Relaxed structures: R-3m Ba3V2O8(0001) on P-3m1 Ba5Nb4O15(0001)

1 cell of Ba3V2O8(0001) on 1 of Ba5Nb4O15(0001), with [2-1-10] along [11-20]; the film is strained by +0.7% and +0.7% in the plane and −0.1% along its normal. The learned potential PET-MAD placed the film on the substrate, for up to three pairs of terminations. DFT then relaxed up to 6 Å on each side of the interface, with the rest of the substrate held and the rest of the film rigid, and the same atoms of each slab alone.

The interface (19 Ba, 8 Nb, 54 O and 6 V atoms), relaxed in r2SCAN+rVV10:
87
Lattice="5.789 0 0 -2.8945 5.0134 0 0 0 56" pbc="T T F"
Ba 0.001 3.347 6.602
O 1.411 0.825 6.858
O 4.366 0.81 6.861
O 2.9 3.378 6.862
Nb 0 0.001 7.676
Ba 2.894 1.672 8.918
O -0.001 1.716 9.171
O -1.408 4.158 9.169
O 1.41 4.155 9.172
Nb 0 3.344 10.216
Ba 0 0 11.448
O 2.894 0 11.448
O -1.447 2.507 11.448
O 1.447 2.507 11.448
Nb 2.894 1.671 12.686
O 1.469 0.848 13.709
O 4.32 0.848 13.709
O 2.894 3.317 13.709
Ba 0 3.342 13.904
Nb 0 0 15.181
O 0 1.647 16.008
O -1.469 4.19 16.008
O 1.468 4.19 16.008
Ba 2.894 1.671 16.486
Ba 0 3.342 18.162
O 1.426 0.823 18.64
O 4.363 0.823 18.64
O 2.894 3.367 18.64
Nb 0 0 19.467
Ba 2.894 1.671 20.744
O 0 1.696 20.939
O -1.426 4.165 20.939
O 1.426 4.165 20.939
Nb 0 3.342 21.962
Ba 0 0 23.2
O 2.894 0 23.2
O -1.447 2.507 23.2
O 1.447 2.507 23.2
Nb 2.895 1.671 24.441
O 1.47 0.847 25.463
O 4.321 0.85 25.464
O 2.893 3.317 25.463
Ba 0.001 3.342 25.66
Nb 0.002 0 26.932
O 0.006 1.642 27.765
O -1.473 4.188 27.764
O 1.472 4.197 27.764
Ba 2.899 1.671 28.285
Ba 0.005 3.342 29.922
O 1.408 0.81 30.481
O 4.392 0.809 30.481
O 2.9 3.393 30.477
V -2.889 5.012 31.051
O 0.007 3.338 32.507
Ba 2.901 1.675 32.631
O -2.889 5.006 32.748
V 0.007 3.341 34.201
O -1.308 2.415 34.782
O 1.467 2.666 34.781
O -0.139 4.944 34.781
Ba -2.887 5.012 35.368
Ba 2.901 1.671 36.978
O 0.146 1.738 37.566
O -1.451 4.022 37.563
O 1.327 4.262 37.564
V 0.007 3.342 38.154
O 2.901 1.67 39.575
Ba -2.887 5.012 39.716
O 0.006 3.343 39.857
V 2.901 1.67 41.278
O 1.587 0.743 41.868
O 4.361 0.994 41.867
O 2.756 3.272 41.867
Ba 0.007 3.341 42.454
Ba -2.888 5.013 44.064
O 1.444 2.351 44.649
O 4.221 2.591 44.65
O 3.041 0.067 44.652
V 2.901 1.671 45.222
O -2.871 5.006 46.621
Ba 0.002 3.345 46.849
O 2.906 1.668 46.93
V -2.885 5.011 48.329
O -0.166 1.592 48.912
O 1.607 4.065 48.909
O -1.422 4.363 48.922
Ba 2.905 1.676 49.388

The strained slab of R-3m Ba3V2O8(0001) alone (9 Ba, 24 O and 6 V atoms), relaxed in r2SCAN+rVV10:
39
Lattice="5.789 0 0 -2.8945 5.0134 0 0 0 33.6" pbc="T T F"
Ba 0.017 3.337 7.131
O 1.476 0.64 7.559
O 4.506 0.946 7.594
O 2.723 3.415 7.596
V -2.879 5.013 8.174
O 0.025 3.353 9.584
Ba 2.889 1.656 9.676
O 0.049 0.018 9.88
V 0.013 3.343 11.294
O -1.302 2.416 11.867
O 1.473 2.667 11.867
O -0.133 4.945 11.867
Ba 0.013 0 12.454
Ba 2.907 1.672 14.063
O -1.445 4.023 14.649
O 1.333 4.263 14.649
O 0.152 1.74 14.652
V 0.013 3.343 15.239
O 2.907 1.671 16.66
Ba 0.013 0 16.801
O 0.012 3.344 16.942
V 2.908 1.671 18.363
O 1.593 0.745 18.953
O 4.367 0.996 18.953
O 2.762 3.274 18.952
Ba 0.013 3.342 19.54
Ba 0.013 0.001 21.149
O 3.047 0.069 21.738
O 1.45 2.352 21.734
O 4.227 2.592 21.735
V 2.908 1.672 22.307
O -2.865 5.007 23.706
Ba 0.008 3.346 23.934
O 2.912 1.669 24.015
V -2.879 5.012 25.415
O -0.16 1.593 25.997
O 1.613 4.066 25.995
O -1.416 4.364 26.008
Ba 2.911 1.677 26.473
